Relaxed structures from a DFT study of PO adsorbed on Si-terminated NbSi2(10-12)

They can include metastable forms and reference structures, such as a clean host or a free molecule. Learned potentials proposed many of the starting structures, and made any amorphous part.

A slab (Nb27OPSi60), relaxed in rev-vdW-DF2 with the first 45 atoms held:
89
Lattice="14.3393 0 0 -4.658 10.7008 0 0 0 22.5" pbc="T T F"
Si 10.837 1.617 6
Si 6.56 2.243 6.037
Si -0.275 5.184 6
Si 9.787 5.81 6.037
Si 2.952 8.751 6
Si -1.325 9.377 6.037
Si 13.782 0.504 6.487
Si 2.67 4.071 6.487
Si 5.897 7.638 6.487
Nb 8.364 0.541 6.881
Si 4.105 1.081 6.863
Nb 11.592 4.108 6.881
Si 7.332 4.648 6.863
Nb 0.479 7.674 6.881
Si 10.559 8.215 6.863
Nb 0.284 2.986 7.313
Nb 3.511 6.553 7.313
Nb 6.738 10.12 7.313
Nb 1.702 0.082 7.744
Nb 4.929 3.648 7.744
Nb 8.156 7.215 7.744
Si 9.119 3.031 7.763
Si -1.993 6.598 7.763
Si 1.234 10.165 7.763
Si 12.238 1.901 8.138
Si 1.126 5.468 8.138
Si 4.353 9.035 8.138
Si 6.803 2.023 8.588
Si 2.526 2.649 8.626
Si 10.03 5.59 8.588
Si 5.753 6.216 8.626
Si -1.082 9.157 8.588
Si 8.981 9.783 8.626
Si 9.748 0.911 9.076
Si -1.364 4.478 9.076
Si 1.863 8.045 9.076
Nb 4.331 0.947 9.47
Si 0.071 1.487 9.451
Nb 7.558 4.514 9.47
Si 3.298 5.054 9.451
Nb 10.785 8.081 9.47
Si 6.525 8.621 9.451
Nb 10.589 3.393 9.901
Nb -0.523 6.96 9.901
Nb 2.704 10.526 9.901
Nb 12.011 0.502 10.301
Si 5.099 3.442 10.348
Nb 0.882 4.066 10.304
Si 8.319 6.987 10.322
Nb 4.118 7.619 10.331
Si -2.795 10.559 10.316
Si 8.227 2.289 10.707
Si 11.443 5.863 10.703
Si 0.333 9.438 10.704
Si 2.713 2.441 11.239
Si 12.835 3.047 11.153
Si 5.975 5.985 11.23
Si 1.723 6.632 11.214
Si 9.19 9.56 11.24
Si 4.953 10.187 11.154
Si 5.695 1.351 11.716
Si 8.909 4.868 11.719
Si -2.191 8.464 11.705
Nb 0.303 1.377 12.045
Nb 6.772 8.527 12.028
Nb 3.513 4.952 12.053
Si 10.483 1.896 12.159
Si -0.716 5.463 12.156
Si 2.523 9.046 12.198
Nb 3.353 0.207 12.397
Nb 9.82 7.322 12.416
Nb 6.593 3.796 12.552
Si 12.298 0.338 12.928
Nb 7.969 0.898 12.863
Si 1.121 3.893 12.947
Nb 11.188 4.459 12.86
Nb 0.051 8.033 12.858
Si 4.48 7.678 12.979
Si 4.123 2.621 13.221
Si -3.701 9.763 13.211
Si 7.47 6.341 13.258
Si 13.031 2.847 13.575
Si 9.037 3.182 13.626
Si -2.193 6.866 13.609
Si 5.299 10.14 13.585
Si 1.034 10.443 13.614
Si 1.673 6.203 13.707
O 6.848 5.085 14.142
P 3.837 6.1 14.384

A slab (Nb27OPSi60), relaxed in rev-vdW-DF2 with the first 45 atoms held:
89
Lattice="14.3393 0 0 -4.658 10.7008 0 0 0 22.5" pbc="T T F"
Si 10.837 1.617 6
Si 6.56 2.243 6.037
Si -0.275 5.184 6
Si 9.787 5.81 6.037
Si 2.952 8.751 6
Si -1.325 9.377 6.037
Si 13.782 0.504 6.487
Si 2.67 4.071 6.487
Si 5.897 7.638 6.487
Nb 8.364 0.541 6.881
Si 4.105 1.081 6.863
Nb 11.592 4.108 6.881
Si 7.332 4.648 6.863
Nb 0.479 7.674 6.881
Si 10.559 8.215 6.863
Nb 0.284 2.986 7.313
Nb 3.511 6.553 7.313
Nb 6.738 10.12 7.313
Nb 1.702 0.082 7.744
Nb 4.929 3.648 7.744
Nb 8.156 7.215 7.744
Si 9.119 3.031 7.763
Si -1.993 6.598 7.763
Si 1.234 10.165 7.763
Si 12.238 1.901 8.138
Si 1.126 5.468 8.138
Si 4.353 9.035 8.138
Si 6.803 2.023 8.588
Si 2.526 2.649 8.626
Si 10.03 5.59 8.588
Si 5.753 6.216 8.626
Si -1.082 9.157 8.588
Si 8.981 9.783 8.626
Si 9.748 0.911 9.076
Si -1.364 4.478 9.076
Si 1.863 8.045 9.076
Nb 4.331 0.947 9.47
Si 0.071 1.487 9.451
Nb 7.558 4.514 9.47
Si 3.298 5.054 9.451
Nb 10.785 8.081 9.47
Si 6.525 8.621 9.451
Nb 10.589 3.393 9.901
Nb -0.523 6.96 9.901
Nb 2.704 10.526 9.901
Nb 12.002 0.492 10.308
Si 5.077 3.435 10.338
Nb 0.89 4.066 10.309
Si 8.311 6.995 10.322
Nb 4.121 7.623 10.315
Si -2.813 10.549 10.311
Si 8.226 2.301 10.718
Si 11.443 5.876 10.711
Si 0.343 9.424 10.713
Si 2.726 2.434 11.205
Si 12.836 3.06 11.169
Si 1.722 6.631 11.194
Si 4.949 10.191 11.169
Si 5.959 5.99 11.274
Si 9.175 9.558 11.252
Si 5.724 1.32 11.619
Si 8.936 4.895 11.708
Si -2.181 8.459 11.717
Nb 0.318 1.379 12.03
Nb 3.538 4.946 12.038
Nb 6.758 8.514 12.044
Si 10.448 1.891 12.18
Si -0.653 5.468 12.221
Si 2.57 9.058 12.234
Nb 3.325 0.224 12.379
Nb 9.803 7.333 12.41
Nb 6.597 3.738 12.464
Si 12.26 0.247 12.943
Nb 7.943 0.924 12.904
Nb 11.207 4.445 12.858
Nb 0.079 8 12.868
Si 1.143 3.779 12.957
Si 4.395 7.354 12.957
Si 7.434 6.191 13.234
Si -3.693 9.773 13.205
Si 4.185 2.669 13.273
Si 12.849 2.616 13.572
Si 8.997 3.339 13.625
Si 1.662 6.124 13.591
Si -2.196 6.861 13.611
Si 4.981 9.809 13.569
Si 0.88 10.402 13.559
O 6.437 0.802 14.573
P 5.914 2.508 14.727

A slab (Nb27OPSi60), relaxed in rev-vdW-DF2 with the first 45 atoms held:
89
Lattice="14.3393 0 0 -4.658 10.7008 0 0 0 22.5" pbc="T T F"
Si 10.837 1.617 6
Si 6.56 2.243 6.037
Si -0.275 5.184 6
Si 9.787 5.81 6.037
Si 2.952 8.751 6
Si -1.325 9.377 6.037
Si 13.782 0.504 6.487
Si 2.67 4.071 6.487
Si 5.897 7.638 6.487
Nb 8.364 0.541 6.881
Si 4.105 1.081 6.863
Nb 11.592 4.108 6.881
Si 7.332 4.648 6.863
Nb 0.479 7.674 6.881
Si 10.559 8.215 6.863
Nb 0.284 2.986 7.313
Nb 3.511 6.553 7.313
Nb 6.738 10.12 7.313
Nb 1.702 0.082 7.744
Nb 4.929 3.648 7.744
Nb 8.156 7.215 7.744
Si 9.119 3.031 7.763
Si -1.993 6.598 7.763
Si 1.234 10.165 7.763
Si 12.238 1.901 8.138
Si 1.126 5.468 8.138
Si 4.353 9.035 8.138
Si 6.803 2.023 8.588
Si 2.526 2.649 8.626
Si 10.03 5.59 8.588
Si 5.753 6.216 8.626
Si -1.082 9.157 8.588
Si 8.981 9.783 8.626
Si 9.748 0.911 9.076
Si -1.364 4.478 9.076
Si 1.863 8.045 9.076
Nb 4.331 0.947 9.47
Si 0.071 1.487 9.451
Nb 7.558 4.514 9.47
Si 3.298 5.054 9.451
Nb 10.785 8.081 9.47
Si 6.525 8.621 9.451
Nb 10.589 3.393 9.901
Nb -0.523 6.96 9.901
Nb 2.704 10.526 9.901
Nb 12.005 0.496 10.31
Si 5.078 3.427 10.328
Nb 0.889 4.062 10.313
Si 8.316 7.012 10.308
Nb 4.128 7.616 10.315
Si -2.8 10.567 10.32
Si 8.224 2.288 10.703
Si 11.45 5.859 10.723
Si 0.334 9.438 10.713
Si 12.83 3.074 11.183
Si 1.72 6.625 11.175
Si 9.187 9.582 11.244
Si 4.952 10.181 11.177
Si 2.725 2.435 11.256
Si 5.975 5.989 11.289
Si 8.936 4.893 11.648
Si 5.705 1.335 11.709
Si -2.162 8.477 11.686
Nb 0.301 1.394 12.045
Nb 3.536 4.946 12.038
Nb 6.77 8.521 12.022
Si 10.515 1.871 12.192
Si -0.688 5.463 12.202
Si 2.562 9.004 12.209
Nb 3.358 0.209 12.407
Nb 9.837 7.362 12.37
Nb 6.589 3.771 12.485
Nb 7.963 0.81 12.829
Si 1.145 3.811 12.948
Nb 11.138 4.485 12.916
Nb 0.073 8.008 12.862
Si 12.306 0.207 12.959
Si 4.373 7.339 12.958
Si 4.189 2.632 13.22
Si 7.542 6.346 13.236
Si -3.671 9.775 13.198
Si 8.854 3.103 13.463
Si 12.831 2.659 13.582
Si 1.716 6.18 13.579
Si -2.206 6.929 13.609
Si 4.91 9.684 13.581
Si 1.032 10.422 13.6
O 9.37 4.218 14.653
P 7.618 4.76 14.832

A slab (Nb27OPSi60), relaxed in rev-vdW-DF2 with the first 45 atoms held:
89
Lattice="14.3393 0 0 -4.658 10.7008 0 0 0 22.5" pbc="T T F"
Si 10.837 1.617 6
Si 6.56 2.243 6.037
Si -0.275 5.184 6
Si 9.787 5.81 6.037
Si 2.952 8.751 6
Si -1.325 9.377 6.037
Si 13.782 0.504 6.487
Si 2.67 4.071 6.487
Si 5.897 7.638 6.487
Nb 8.364 0.541 6.881
Si 4.105 1.081 6.863
Nb 11.592 4.108 6.881
Si 7.332 4.648 6.863
Nb 0.479 7.674 6.881
Si 10.559 8.215 6.863
Nb 0.284 2.986 7.313
Nb 3.511 6.553 7.313
Nb 6.738 10.12 7.313
Nb 1.702 0.082 7.744
Nb 4.929 3.648 7.744
Nb 8.156 7.215 7.744
Si 9.119 3.031 7.763
Si -1.993 6.598 7.763
Si 1.234 10.165 7.763
Si 12.238 1.901 8.138
Si 1.126 5.468 8.138
Si 4.353 9.035 8.138
Si 6.803 2.023 8.588
Si 2.526 2.649 8.626
Si 10.03 5.59 8.588
Si 5.753 6.216 8.626
Si -1.082 9.157 8.588
Si 8.981 9.783 8.626
Si 9.748 0.911 9.076
Si -1.364 4.478 9.076
Si 1.863 8.045 9.076
Nb 4.331 0.947 9.47
Si 0.071 1.487 9.451
Nb 7.558 4.514 9.47
Si 3.298 5.054 9.451
Nb 10.785 8.081 9.47
Si 6.525 8.621 9.451
Nb 10.589 3.393 9.901
Nb -0.523 6.96 9.901
Nb 2.704 10.526 9.901
Nb 12.011 0.482 10.312
Si 5.075 3.421 10.315
Nb 0.891 4.057 10.305
Nb 4.107 7.633 10.3
Si -2.807 10.565 10.323
Si 8.318 6.987 10.356
Si 8.225 2.293 10.717
Si 11.448 5.878 10.722
Si 0.33 9.445 10.708
Si 12.838 3.045 11.168
Si 5.934 6.002 11.186
Si 1.721 6.626 11.165
Si 4.953 10.197 11.188
Si 2.72 2.43 11.263
Si 9.189 9.537 11.282
Si 8.965 4.862 11.642
Si 5.707 1.329 11.718
Si -2.185 8.465 11.693
Nb 0.304 1.368 12.041
Nb 3.542 4.952 12.03
Nb 6.754 8.491 12.039
Si 10.439 1.93 12.23
Si -0.66 5.467 12.203
Si 2.578 9.032 12.219
Nb 3.353 0.2 12.406
Nb 6.563 3.801 12.394
Nb 9.812 7.299 12.525
Nb 7.967 0.88 12.862
Si 1.138 3.819 12.938
Nb 11.214 4.489 12.891
Si 4.366 7.351 12.943
Nb 0.091 8.021 12.855
Si 12.26 0.195 12.953
Si 4.212 2.638 13.206
Si -3.672 9.764 13.244
Si 7.398 6.213 13.293
Si 12.789 2.579 13.568
Si 1.756 6.211 13.567
Si -2.125 6.947 13.618
Si 4.894 9.701 13.582
Si 1.034 10.431 13.607
Si 8.739 3.271 13.692
O 8.823 6.325 14.356
P 9.72 4.924 14.909

A slab (Nb27OPSi60), relaxed in rev-vdW-DF2 with the first 45 atoms held:
89
Lattice="14.3393 0 0 -4.658 10.7008 0 0 0 22.5" pbc="T T F"
Si 10.837 1.617 6
Si 6.56 2.243 6.037
Si -0.275 5.184 6
Si 9.787 5.81 6.037
Si 2.952 8.751 6
Si -1.325 9.377 6.037
Si 13.782 0.504 6.487
Si 2.67 4.071 6.487
Si 5.897 7.638 6.487
Nb 8.364 0.541 6.881
Si 4.105 1.081 6.863
Nb 11.592 4.108 6.881
Si 7.332 4.648 6.863
Nb 0.479 7.674 6.881
Si 10.559 8.215 6.863
Nb 0.284 2.986 7.313
Nb 3.511 6.553 7.313
Nb 6.738 10.12 7.313
Nb 1.702 0.082 7.744
Nb 4.929 3.648 7.744
Nb 8.156 7.215 7.744
Si 9.119 3.031 7.763
Si -1.993 6.598 7.763
Si 1.234 10.165 7.763
Si 12.238 1.901 8.138
Si 1.126 5.468 8.138
Si 4.353 9.035 8.138
Si 6.803 2.023 8.588
Si 2.526 2.649 8.626
Si 10.03 5.59 8.588
Si 5.753 6.216 8.626
Si -1.082 9.157 8.588
Si 8.981 9.783 8.626
Si 9.748 0.911 9.076
Si -1.364 4.478 9.076
Si 1.863 8.045 9.076
Nb 4.331 0.947 9.47
Si 0.071 1.487 9.451
Nb 7.558 4.514 9.47
Si 3.298 5.054 9.451
Nb 10.785 8.081 9.47
Si 6.525 8.621 9.451
Nb 10.589 3.393 9.901
Nb -0.523 6.96 9.901
Nb 2.704 10.526 9.901
Nb 11.999 0.491 10.308
Si 5.095 3.424 10.348
Nb 0.896 4.06 10.331
Si 8.338 7.012 10.307
Si -2.814 10.562 10.315
Nb 4.122 7.615 10.36
Si 8.236 2.29 10.691
Si 11.445 5.867 10.71
Si 0.351 9.429 10.702
Si 2.824 2.44 11.122
Si 6.021 6.027 11.147
Si 12.831 3.054 11.171
Si 1.731 6.601 11.179
Si 9.192 9.583 11.249
Si 4.933 10.212 11.2
Si 5.695 1.323 11.697
Si 8.915 4.873 11.718
Si -2.183 8.456 11.708
Nb 6.777 8.569 12.013
Nb 0.342 1.396 12.071
Nb 3.557 4.895 12.088
Si 10.456 1.908 12.216
Si -0.711 5.51 12.178
Si 2.536 9.053 12.188
Nb 3.333 0.16 12.394
Nb 6.55 3.826 12.434
Nb 9.809 7.341 12.406
Nb 0.083 8.01 12.848
Si 12.301 0.293 12.944
Nb 7.951 0.903 12.857
Nb 11.168 4.466 12.869
Si 1.067 3.898 12.997
Si 4.423 7.41 13.024
Si 7.422 6.324 13.171
Si -3.718 9.723 13.228
Si 2.802 2.351 13.502
Si 12.908 2.731 13.585
Si 8.909 3.282 13.61
Si 1.763 6.253 13.61
Si -2.201 6.868 13.611
Si 4.947 9.775 13.618
Si 1.032 10.409 13.604
O 4.943 4.36 13.749
P 5.511 5.822 14.406
